Relaxed structures from a DFT study of a regular Al-O bond near the interface of amorphous HfO2 on amorphous Al2O3

They can include metastable forms and reference structures, such as a clean host or a free molecule. Learned potentials proposed many of the starting structures, and made any amorphous part.

A reaction's end (Al52H2Hf40O158), relaxed in HSE06:
252
Lattice="11 0 0 0 11 0 0 0 23.3476" pbc="T T T"
Al 3.316 7.168 0.023
O 0.761 4.522 0.154
Hf 0.05 6.557 0.253
Hf 1.196 9.516 0.34
Hf 4.7 2.291 0.435
O 2.412 0.184 0.521
O 9.678 3.073 0.51
O 3.762 5.459 0.531
O 7.143 7.268 0.601
Hf 8.171 1.843 0.799
Hf 4.523 9.997 0.974
Hf 8.073 8.948 1.08
O 1.745 7.622 1.164
O 10.054 8.228 1.156
O 4.427 7.824 1.336
O 8.594 10.986 1.467
O 7.462 4.986 1.587
O 1.002 1.953 1.682
O 6.322 9.827 1.798
Hf 5.349 5.809 1.86
O 4.402 1.135 1.996
O 5.057 3.746 1.956
O 10.177 5.634 2.009
Hf 0.076 3.779 2.156
O 0.86 9.889 2.337
O 7.055 1.757 2.604
O 3.411 9.928 2.627
Hf 2.351 0.727 2.75
O 1.629 4.425 3.072
Hf 2.896 7.99 3.064
Hf 10.655 8.373 3.15
O 8.447 9.039 3.162
Hf 8.433 5.267 3.327
O 3.896 6.267 3.319
Hf 7.394 10.894 3.368
O 9.542 3.487 3.531
O 6.597 6.461 3.494
Hf 5.3 2.626 3.664
O 1.166 7.223 3.702
O 3.493 1.82 4.133
O 9.424 6.969 4.175
O 7.092 3.96 4.332
O 1.273 0.856 4.444
O 8.976 0.567 4.474
O 4.524 4.224 4.61
Hf 2.624 5.142 4.62
Hf 7.473 7.929 4.732
O 6.366 9.744 4.718
O 3.246 8.528 4.937
Hf 8.395 2.508 5.049
O 10.763 9.166 4.986
O 6.465 1.551 5.143
Hf 10.775 0.115 5.485
O 1.914 3.506 5.58
Hf 5.73 5.551 5.633
O 7.761 6.034 5.732
O 5.779 7.58 5.87
O 1.343 6.051 6.045
Hf 4.657 9.274 6.018
O 4.185 0.255 6.089
Hf 2.638 1.621 6.096
O 10.076 5.091 6.133
Hf 10.546 7.181 6.078
O 10.289 2.078 6.178
O 8.576 8.606 6.224
O 3.825 5.864 6.458
O 1.416 0.019 6.826
O 8.12 3.174 6.906
O 4.356 2.805 6.995
Hf 0.65 4.125 7.022
Hf 5.658 1.232 7.189
O 0.929 8.204 7.315
O 9.907 10.625 7.409
O 7.737 0.818 7.5
O 6.292 5.002 7.507
Hf 8.44 5.111 7.475
Hf 7.934 9.832 7.586
Hf 2.566 6.951 7.654
O 5.893 10.112 7.681
O 1.609 2.419 7.835
O 9.6 6.93 7.849
O 3.713 8.689 7.833
Hf 9.433 1.795 8.08
O 10.079 3.802 8.416
O 1.523 5.328 8.399
Hf 0.65 9.937 8.36
Hf 4.897 4.028 8.612
O 3.884 0.788 8.678
O 6.01 2.353 8.922
O 4.139 5.89 9.298
O 0.002 0.807 9.371
O 8.396 9.234 9.375
Hf 4.292 9.924 9.414
O 8.386 5.481 9.522
Hf 2.217 1.652 9.618
O 3.209 3.499 9.674
O 2.129 10.338 9.733
O 2.255 7.296 9.926
Hf 9.431 7.324 9.858
O 0.004 8.673 9.914
O 8.88 2.172 9.987
O 5.798 8.455 10.017
Hf 2.217 5.217 10.283
O 5.857 10.94 10.43
Hf 9.59 4.051 10.512
O 0.813 3.784 10.557
O 5.625 3.98 10.779
Hf 5.583 1.891 10.866
Hf 4.541 7.139 10.863
O 10.52 6.027 10.994
Hf 7.254 9.598 11.072
O 3.637 8.957 11.215
Hf 10.193 0.849 11.297
O 3.705 1.488 11.256
Hf 1.525 8.885 11.34
O 8.382 7.861 11.491
O 1.28 1.44 11.592
O 8.248 0.272 11.763
O 8.245 4.427 12.029
Al 6.519 4.747 12.044
O 3.239 5.917 11.999
O 6.148 6.491 12.016
O 10.17 2.715 12.093
O 10.984 10.11 12.112
Al 0.877 3.171 12.225
Al 2.733 1.2 12.738
O 6.457 2.071 12.687
Al 10.753 6.242 12.746
O 1.125 7.413 12.776
Al 7.496 7.313 12.97
O 6.856 9.081 13.005
O 0.651 4.759 13.106
O 2.122 10.447 13.231
Al 8.113 1.337 13.312
O 2.236 2.893 13.367
O 9.084 6.31 13.546
O 9.829 0.766 13.647
Al 2.807 6.558 13.624
O 4.241 0.644 13.661
O 6.586 4.588 13.837
O 3.608 8.175 13.93
Al 0.313 10.689 13.875
Al 8.373 4.542 13.955
Al 5.626 1.544 14.19
O 8.624 2.811 14.281
Al 3.592 10.009 14.251
O 7.023 0.473 14.513
O 4.392 5.859 14.477
H 1.176 8.151 14.643
Al 1.517 4.066 14.682
O 6.768 7.283 14.733
Al 6.832 9.712 14.664
O 0.853 1.196 14.895
Al 10.207 2.118 14.91
Al 4.921 7.529 15.005
Al 5.405 4.608 15.123
O 1.978 5.806 15.072
H 1.682 8.327 15.162
O 10.706 9.714 15.236
O 10.823 3.804 15.342
O 5.176 9.499 15.282
O 5.231 2.807 15.38
O 8.185 9.172 15.657
O 8.418 5.199 15.794
O 3.048 10.771 15.777
Al 8.202 7.304 15.897
Al 2.185 1.323 16.04
O 2.396 3.173 15.991
O 9.981 7.087 16.19
O 9.616 1.219 16.313
Al 10.227 5.176 16.428
Al 9.305 10.416 16.361
Al 0.054 8.473 16.487
O 4.322 7.359 16.664
Al 2.242 6.238 16.822
O 5.846 4.888 16.875
Al 4.335 10.299 17.001
Al 5.5 2.403 17.151
O 1.591 7.892 17.226
O 5.279 0.732 17.299
Al 7.629 4.667 17.334
O 0.704 5.482 17.347
O 7.237 2.855 17.368
O 7.357 7.155 17.49
Al 8.502 1.662 17.565
O 10.348 9.7 17.644
O 8.008 10.985 17.62
O 2.477 1.536 17.747
Al 2.532 3.375 17.78
Al 5.615 7.626 17.808
O 9.571 4.379 17.935
O 3.182 5.169 17.889
O 5.529 9.345 18.025
O 2.955 10.062 18.212
O 4.402 3.168 18.405
Al 4.892 4.984 18.442
Al 2.103 8.661 18.721
Al 6.876 10.25 18.703
O 1.165 3.542 18.95
Al 0.149 5.045 19.032
O 9.129 2.057 19.132
O 7.611 5.127 19.075
O 5.306 6.586 19.166
Al 10.691 10.381 19.242
Al 2.685 0.507 19.252
Al 8.011 6.969 19.271
O 9.73 6.867 19.512
O 7.658 8.863 19.503
O 0.858 0.635 19.564
Al 8.814 3.841 19.585
O 0.667 8.996 19.705
O 1.119 6.253 19.965
O 3.052 7.929 19.971
O 6.701 0.434 20.089
Al 1.004 2.309 20.202
O 2.757 1.999 20.278
O 5.349 4.444 20.262
Al 3.976 3.223 20.388
O 9.445 10.793 20.39
Al 8.262 1.285 20.526
O 10.264 4.223 20.546
Al 0.002 7.55 20.464
O 3.783 10.652 20.541
Al 2.691 6.318 20.79
O 7.832 3.043 20.855
Al 5.724 6.098 20.974
O 7.261 6.991 20.99
O 2.986 4.543 21.127
Al 7.252 8.726 21.21
Al 3.986 8.899 21.151
Al 5.285 0.317 21.252
O 5.067 2.256 21.42
O 5.67 9.386 21.534
Al 6.386 3.499 21.639
O 4.331 6.975 21.721
O 0.494 2.427 21.914
Al 9.539 10.642 22.134
O 0.062 8.076 22.173
O 8.475 1.024 22.304
Al 10.382 3.879 22.357
O 6.404 5.108 22.398
O 1.946 6.358 22.435
O 8.389 9.322 22.431
O 9.447 5.538 22.726
O 3.133 8.98 22.79
Al 2.513 4.579 22.901
O 0.073 10.955 22.884
O 5.174 0.402 23.028
O 2.836 2.819 23.234
Al 1.359 1.58 23.29
O 6.624 2.736 23.296
Al 7.779 5.732 23.331

A reaction's end (Al52H2Hf40O158), relaxed in HSE06:
252
Lattice="11 0 0 0 11 0 0 0 23.3476" pbc="T T T"
Al 7.759 5.749 0.005
Al 3.271 7.192 0.029
O 0.736 4.549 0.161
Hf 0.017 6.583 0.261
Hf 1.165 9.536 0.337
Hf 4.679 2.329 0.44
O 2.396 0.201 0.527
O 9.65 3.105 0.53
O 3.739 5.484 0.513
O 7.081 7.264 0.648
Hf 8.159 1.846 0.785
Hf 4.482 10.015 0.986
O 10.002 8.241 1.142
Hf 8.022 8.967 1.062
O 1.709 7.638 1.175
O 4.388 7.854 1.331
O 8.568 10.987 1.456
O 7.455 4.987 1.596
O 0.973 1.963 1.675
Hf 5.346 5.839 1.838
O 6.285 9.85 1.795
O 5.051 3.765 1.939
O 4.379 1.157 1.999
O 10.16 5.638 2.007
Hf 0.05 3.785 2.152
O 0.814 9.933 2.32
O 7.036 1.761 2.566
Hf 2.336 0.751 2.746
O 3.379 9.935 2.662
O 1.634 4.417 3.033
Hf 2.864 7.993 3.098
Hf 10.605 8.432 3.131
O 8.412 9.049 3.147
Hf 8.428 5.272 3.34
O 3.867 6.268 3.282
Hf 7.368 10.908 3.371
O 9.534 3.494 3.538
O 6.571 6.444 3.497
Hf 5.31 2.609 3.635
O 1.107 7.282 3.706
O 3.491 1.835 4.131
O 9.419 6.99 4.148
O 7.078 3.941 4.33
O 8.983 0.558 4.431
O 1.275 0.873 4.434
O 4.548 4.212 4.565
Hf 2.663 5.068 4.57
Hf 7.473 7.923 4.72
O 6.338 9.717 4.691
Hf 8.4 2.49 5.039
O 3.252 8.433 5.001
O 10.745 9.182 4.985
O 6.484 1.502 5.083
Hf 10.778 0.131 5.467
O 1.906 3.491 5.574
Hf 5.793 5.502 5.598
O 7.815 5.992 5.666
O 5.796 7.538 5.87
O 1.427 6.042 5.98
Hf 10.625 7.185 6.026
Hf 4.692 9.265 6.011
O 4.199 0.236 6.069
Hf 2.661 1.623 6.091
O 10.27 2.054 6.147
O 10.154 5.098 6.116
O 8.559 8.607 6.203
O 3.884 5.763 6.427
O 1.435 0.027 6.798
O 8.139 3.186 6.882
O 4.401 2.816 6.974
Hf 0.713 4.174 7.056
Hf 5.655 1.237 7.199
O 1.002 8.189 7.267
Hf 8.497 5.117 7.446
O 9.925 10.613 7.384
O 7.748 0.819 7.47
O 6.345 5.033 7.5
Hf 2.688 6.908 7.5
Hf 7.959 9.829 7.569
O 5.918 10.065 7.658
O 1.618 2.428 7.815
O 9.65 6.94 7.794
O 3.734 8.654 7.847
Hf 9.452 1.79 8.055
Hf 0.68 9.917 8.312
O 10.123 3.793 8.385
O 1.502 5.5 8.411
O 3.928 0.768 8.637
Hf 4.952 4.097 8.654
O 6.032 2.366 8.895
O 10.998 0.796 9.332
O 4.042 5.982 9.324
O 8.436 9.179 9.34
Hf 4.352 9.905 9.404
O 8.458 5.468 9.487
Hf 2.271 1.654 9.583
O 3.236 3.494 9.566
O 2.139 10.347 9.68
Hf 9.526 7.303 9.82
O 0.107 8.643 9.876
O 8.883 2.179 9.959
O 5.751 8.406 10.168
Hf 2.273 5.188 10.29
O 5.97 10.931 10.325
O 0.837 3.764 10.533
Hf 9.617 4.038 10.493
O 2.28 7.236 10.649
O 5.692 3.944 10.74
Hf 5.679 1.856 10.842
O 10.552 5.986 10.991
Hf 7.301 9.534 11.027
Hf 10.222 0.848 11.246
O 3.779 1.536 11.208
Hf 4.419 7.252 11.215
O 3.667 9.202 11.223
O 8.454 7.786 11.438
Hf 1.579 9.02 11.361
O 1.349 1.457 11.521
O 8.302 0.239 11.752
O 8.276 4.37 12.021
Al 6.541 4.69 12.05
O 3.335 5.329 12.027
O 6.205 6.409 12.041
O 10.201 2.67 12.096
O 0.004 10.178 12.079
Al 0.895 3.163 12.209
Al 2.797 1.212 12.685
O 6.507 1.999 12.699
Al 10.675 6.201 12.739
Al 7.554 7.24 12.917
O 0.696 7.654 12.922
O 7.007 9.013 12.943
O 0.62 4.75 13.118
O 2.14 10.539 13.222
Al 8.152 1.244 13.324
O 3.976 7.54 13.266
O 2.161 2.823 13.434
O 4.27 0.648 13.603
Al 3.176 5.991 13.625
O 9.053 6.228 13.565
O 9.849 0.679 13.743
H 0.457 8.204 13.721
O 6.624 4.439 13.85
Al 8.4 4.452 13.949
Al 0.371 10.663 13.884
Al 5.664 1.46 14.194
O 8.647 2.731 14.294
Al 3.529 10.08 14.395
O 7.041 0.369 14.529
Al 6.842 9.591 14.581
Al 1.455 4.033 14.709
O 4.519 5.592 14.659
O 6.806 7.254 14.697
Al 4.926 7.459 14.849
O 0.049 9.295 14.92
Al 10.203 2.036 14.965
O 2.05 5.746 15.001
H 2.737 8.788 14.957
O 5.149 9.323 14.962
O 0.827 1.097 15.071
Al 5.571 4.403 15.237
O 10.793 3.751 15.377
O 5.343 2.623 15.53
O 8.207 9.154 15.657
O 8.408 5.139 15.828
O 3.365 0.128 15.855
Al 8.197 7.243 15.881
O 2.388 3.213 16.029
Al 2.197 1.416 16.107
O 9.961 7.042 16.212
O 9.55 1.177 16.369
Al 10.239 5.169 16.438
Al 0.073 8.428 16.413
O 4.264 7.249 16.539
Al 9.076 10.434 16.504
Al 2.374 6.28 16.739
O 5.875 4.811 16.966
O 1.587 7.874 17.184
Al 4.201 10.46 17.238
Al 5.543 2.363 17.335
O 0.774 5.463 17.282
Al 7.647 4.705 17.411
O 7.304 7.129 17.448
O 7.269 2.867 17.516
O 10.367 9.747 17.5
O 7.939 0.038 17.735
Al 8.537 1.698 17.666
Al 5.54 7.591 17.702
O 5.36 0.696 17.78
O 2.497 1.589 17.824
Al 2.533 3.438 17.808
O 3.193 5.196 17.926
O 5.401 9.312 17.87
O 9.607 4.438 17.994
O 2.783 10.116 18.243
O 4.379 3.176 18.481
Al 4.889 4.989 18.497
Al 2.019 8.638 18.7
Al 6.611 10.39 18.673
O 1.168 3.56 18.967
Al 0.191 5.048 18.983
O 7.619 5.174 19.136
O 5.3 6.621 19.136
O 9.201 2.086 19.21
Al 10.641 10.401 19.179
Al 2.584 0.553 19.334
Al 7.889 7.055 19.27
O 7.407 8.935 19.436
O 9.594 7.062 19.537
O 0.768 0.683 19.563
Al 8.82 3.892 19.646
O 0.597 9.022 19.661
O 1.04 6.314 19.939
O 3.002 7.957 19.955
O 6.665 0.458 20.183
Al 0.913 2.354 20.231
O 5.301 4.49 20.298
O 2.667 2.017 20.379
Al 3.906 3.244 20.425
O 9.391 10.747 20.352
Al 8.245 1.29 20.547
Al 10.914 7.606 20.468
O 3.751 10.674 20.524
O 10.286 4.257 20.571
O 7.793 3.058 20.847
Al 2.621 6.352 20.781
Al 5.687 6.145 20.995
O 7.191 7.073 21.006
O 2.918 4.58 21.119
Al 7.17 8.816 21.17
Al 3.932 8.914 21.159
Al 5.231 0.351 21.291
O 5.016 2.297 21.444
Al 6.354 3.531 21.641
O 5.59 9.423 21.593
O 4.274 7.006 21.709
O 0.44 2.446 21.948
Al 9.533 10.618 22.099
O 0.033 8.122 22.176
O 8.519 1.039 22.297
Al 10.362 3.907 22.384
O 6.386 5.139 22.406
O 1.898 6.389 22.432
O 8.329 9.346 22.413
O 9.417 5.565 22.728
O 3.077 9 22.787
O 0.065 10.96 22.846
Al 2.479 4.607 22.905
O 5.132 0.435 23.053
O 2.81 2.849 23.239
Al 1.345 1.599 23.288
O 6.614 2.742 23.277
